Relaxed crystal structures

ZrHI3 (Ima2), relaxed in rev-vdW-DF2:
{"group": "Ima2", "cell": {"a": 8.345, "b": 12.551, "c": 6.341}, "sites": [["Zr", "4b", 0.25, 0.1924, 0], ["H", "4b", 0.25, 0.1871, 0.3038], ["I", "4b", 0.25, 0.5199, 0.617], ["I", "8c", 0.0113, 0.1599, 0.6653]]}

Hg(NH2)Cl (Pmma), relaxed in rev-vdW-DF2:
{"group": "Pmma", "cell": {"a": 6.813, "b": 4.39, "c": 5.094}, "sites": [["Hg", "2a", 0, 0, 0], ["N", "2e", 0.25, 0, 0.2378], ["Cl", "2f", 0.25, 0.5, 0.716], ["H", "4k", 0.25, 0.1886, 0.3607]]}

Hg(NH2)Br (Pmma), relaxed in rev-vdW-DF2:
{"group": "Pmma", "cell": {"a": 6.874, "b": 4.53, "c": 5.352}, "sites": [["Hg", "2a", 0, 0, 0], ["N", "2e", 0.25, 0, 0.2258], ["Br", "2f", 0.25, 0.5, 0.7136], ["H", "4k", 0.25, 0.1825, 0.3427]]}

SiHBr (P21/m), relaxed in rev-vdW-DF2:
{"group": "P2_1/m", "cell": {"a": 5.635, "b": 3.96, "c": 6.136, "beta": 93.25}, "sites": [["Si", "2e", 0.113, 0.25, 0.9906], ["Br", "2e", 0.2795, 0.25, 0.664], ["H", "2e", 0.3107, 0.25, 0.1634]]}

Sn(NH3)Br2 (Cm), relaxed in rev-vdW-DF2:
{"group": "Cm", "cell": {"a": 10.388, "b": 5.793, "c": 5.873, "beta": 131.26}, "sites": [["Sn", "2a", 0, 0, 0], ["Br", "2a", 0.0673, 0, 0.5513], ["Br", "2a", 0.0721, 0.5, 0.1039], ["N", "2a", 0.2944, 0, 0.3097], ["H", "2a", 0.3522, 0, 0.5357], ["H", "4b", 0.3396, 0.1437, 0.2782]]}

Sn(NH3)ICl (P1), relaxed in rev-vdW-DF2:
{"group": "P1", "cell": {"a": 5.535, "b": 6.453, "c": 5.203, "alpha": 65.5, "beta": 59.84, "gamma": 90.72}, "sites": [["Sn", "1a", 0, 0, 0], ["Cl", "1a", 0.3881, 0.9304, 0.1598], ["I", "1a", 0.9016, 0.3887, 0.1711], ["N", "1a", 0.6898, 0.7412, 0.578], ["H", "1a", 0.6218, 0.8277, 0.7204], ["H", "1a", 0.5038, 0.6426, 0.637], ["H", "1a", 0.7903, 0.6247, 0.666]]}

Sn(NH3)IF (P1), relaxed in rev-vdW-DF2:
{"group": "P1", "cell": {"a": 4.591, "b": 6.782, "c": 4.854, "alpha": 67.56, "beta": 62.8, "gamma": 89.99}, "sites": [["Sn", "1a", 0, 0, 0], ["F", "1a", 0.4028, 0.9181, 0.1219], ["I", "1a", 0.8755, 0.3571, 0.2138], ["N", "1a", 0.6874, 0.7552, 0.5696], ["H", "1a", 0.6121, 0.8235, 0.7425], ["H", "1a", 0.4731, 0.6724, 0.6102], ["H", "1a", 0.8171, 0.6398, 0.6389]]}

Sn(NH3)BrCl (P1), relaxed in rev-vdW-DF2:
{"group": "P1", "cell": {"a": 5.596, "b": 5.938, "c": 5.142, "alpha": 63.87, "beta": 60.29, "gamma": 91.31}, "sites": [["Sn", "1a", 0, 0, 0], ["Cl", "1a", 0.3891, 0.949, 0.1494], ["Br", "1a", 0.9178, 0.4005, 0.1494], ["N", "1a", 0.6823, 0.7198, 0.5967], ["H", "1a", 0.6205, 0.8232, 0.7247], ["H", "1a", 0.4943, 0.6102, 0.6635], ["H", "1a", 0.7728, 0.5907, 0.7027]]}

Sn(NH3)BrCl (Cm), relaxed in rev-vdW-DF2:
{"group": "Cm", "cell": {"a": 10.092, "b": 5.798, "c": 5.658, "beta": 130.25}, "sites": [["Sn", "2a", 0, 0, 0], ["Cl", "2a", 0.0623, 0, 0.5284], ["Br", "2a", 0.0749, 0.5, 0.103], ["N", "2a", 0.2973, 0, 0.3021], ["H", "2a", 0.3559, 0, 0.5343], ["H", "4b", 0.343, 0.1434, 0.2674]]}

Sn(OH)I (P21/m), relaxed in rev-vdW-DF2:
{"group": "P2_1/m", "cell": {"a": 7.251, "b": 4.372, "c": 6.439, "beta": 117.86}, "sites": [["Sn", "2e", 0.2467, 0.25, 0.1241], ["O", "2e", 0.8982, 0.25, 0.8579], ["H", "2e", 0.881, 0.25, 0.6968], ["I", "2e", 0.2972, 0.25, 0.6465]]}

Sn(NH3)ICl (P1), relaxed in r2SCAN+rVV10:
{"group": "P1", "cell": {"a": 5.517, "b": 6.416, "c": 5.185, "alpha": 65.76, "beta": 59.9, "gamma": 90.7}, "sites": [["Sn", "1a", 0, 0, 0], ["Cl", "1a", 0.3775, 0.9287, 0.1632], ["I", "1a", 0.8954, 0.3887, 0.1698], ["N", "1a", 0.6867, 0.7461, 0.5704], ["H", "1a", 0.6227, 0.8327, 0.7116], ["H", "1a", 0.5007, 0.6524, 0.6263], ["H", "1a", 0.7827, 0.6266, 0.6591]]}

Sn(NH3)ICl (P-1), relaxed in rev-vdW-DF2:
{"group": "P-1", "cell": {"a": 8.204, "b": 4.291, "c": 7.939, "alpha": 74.72, "beta": 88.4, "gamma": 90.32}, "sites": [["Sn", "2i", 0.726, 0.162, 0.1712], ["Cl", "2i", 0.4972, 0.6281, 0.2422], ["I", "2i", -0.002, 0.6372, 0.2336], ["N", "2i", 0.7177, 0.0133, 0.4804], ["H", "2i", 0.8329, 0.0083, 0.529], ["H", "2i", 0.6521, 0.1735, 0.5315], ["H", "2i", 0.6658, 0.7879, 0.5334]]}

Sn(NH3)ICl (P-1), relaxed in rev-vdW-DF2:
{"group": "P-1", "cell": {"a": 5.495, "b": 6.316, "c": 7.879, "alpha": 102.16, "beta": 90.3, "gamma": 89.79}, "sites": [["Sn", "2i", 0.7708, 0.7212, 0.1698], ["Cl", "2i", 0.2389, 0.7086, 0.2661], ["I", "2i", 0.7554, 0.2135, 0.2047], ["N", "2i", 0.7423, 0.7835, 0.4728], ["H", "2i", 0.7507, 0.9459, 0.5326], ["H", "2i", 0.5814, 0.7262, 0.5128], ["H", "2i", 0.8834, 0.7099, 0.5253]]}
